Relaxed structures: P-3m1 SnS2(0001) on R-3 ScCl3(0001)

3 cells of SnS2(0001) on 1 of ScCl3(0001), with [01-10] along [1-210]; the film is strained by +0.0% and +0.0% in the plane and +0.2% along its normal. The learned potential PET-MAD placed the film on the substrate, for up to three pairs of terminations. DFT then relaxed up to 6 Å on each side of the interface, with the rest of the substrate held and the rest of the film rigid, and the same atoms of each slab alone.

The interface (24 Cl, 24 S, 8 Sc and 12 Sn atoms), relaxed in r2SCAN+rVV10:
68
Lattice="6.3481 0 0 -3.174 5.4976 0 0 0 57.6" pbc="T T F"
Cl 4.307 0.133 6.651
Cl 1.132 1.699 6.651
Cl 4.08 3.667 6.652
Sc 6.345 0.001 8.069
Sc 3.17 1.834 8.07
Cl 2.043 0.128 9.48
Cl 5.213 1.708 9.483
Cl 2.257 3.662 9.481
Cl 0.92 1.835 12.551
Cl -2.046 3.783 12.551
Cl 1.125 5.378 12.551
Sc 0 0 13.964
Sc 0 3.665 13.966
Cl -0.92 1.831 15.379
Cl 2.049 3.785 15.379
Cl -1.129 5.379 15.379
Cl 4.094 0.002 18.421
Cl 1.128 1.951 18.421
Cl 4.299 3.545 18.421
Sc 3.174 1.833 19.835
Sc 0 3.665 19.834
Cl -1.125 1.953 21.248
Cl 2.046 3.547 21.248
Cl -0.92 5.496 21.248
Cl 4.311 0.132 24.301
Cl 1.136 1.706 24.298
Cl 4.089 3.673 24.298
Sc 0.005 0.006 25.713
Sc 3.179 1.84 25.711
Cl 2.049 0.13 27.121
Cl 5.223 1.714 27.123
Cl 2.264 3.669 27.122
S 4.241 0.013 30.246
S 1.065 1.85 30.247
S -2.101 3.679 30.246
Sn 2.127 0.016 31.708
Sn -1.046 1.848 31.708
Sn 2.127 3.679 31.708
S 0.01 0.015 33.167
S 3.185 1.847 33.165
S 0.011 3.679 33.174
S 4.243 0.015 36.155
S 1.069 1.847 36.155
S -2.105 3.68 36.155
Sn 2.126 0.016 37.619
Sn -1.048 1.848 37.619
Sn 2.126 3.681 37.619
S 0.007 0.015 39.083
S 3.181 1.848 39.083
S 0.007 3.681 39.083
S 4.243 0.015 42.093
S 1.069 1.847 42.093
S -2.105 3.68 42.093
Sn 2.126 0.016 43.557
Sn -1.048 1.848 43.557
Sn 2.126 3.681 43.557
S 0.007 0.015 45.02
S 3.181 1.848 45.02
S 0.007 3.681 45.02
S 4.242 0.022 48.021
S 1.068 1.854 48.021
S -2.106 3.687 48.021
Sn 2.126 0.023 49.484
Sn -1.048 1.855 49.484
Sn 2.126 3.688 49.484
S 0.008 0.022 50.949
S 3.183 1.855 50.949
S 0.009 3.688 50.949

The strained slab of P-3m1 SnS2(0001) alone (24 S and 12 Sn atoms), relaxed in r2SCAN+rVV10:
36
Lattice="6.3481 0 0 -3.174 5.4976 0 0 0 34.56" pbc="T T F"
S 4.245 0.016 6.92
S 1.071 1.847 6.92
S -2.102 3.679 6.92
Sn 2.131 0.014 8.384
Sn -1.044 1.848 8.383
Sn 2.13 3.68 8.382
S 0.013 0.015 9.846
S 3.186 1.848 9.846
S 0.014 3.683 9.847
S 4.243 0.015 12.846
S 1.069 1.847 12.846
S -2.105 3.68 12.846
Sn 2.126 0.016 14.31
Sn -1.048 1.848 14.31
Sn 2.126 3.681 14.31
S 0.007 0.015 15.774
S 3.181 1.848 15.774
S 0.007 3.681 15.774
S 4.243 0.015 18.783
S 1.069 1.847 18.783
S -2.105 3.68 18.783
Sn 2.126 0.016 20.248
Sn -1.048 1.848 20.248
Sn 2.126 3.681 20.248
S 0.007 0.015 21.711
S 3.181 1.848 21.711
S 0.007 3.681 21.711
S 4.242 0.022 24.712
S 1.068 1.854 24.712
S -2.106 3.687 24.712
Sn 2.126 0.023 26.175
Sn -1.048 1.855 26.175
Sn 2.126 3.688 26.175
S 0.008 0.022 27.64
S 3.183 1.855 27.64
S 0.009 3.688 27.64
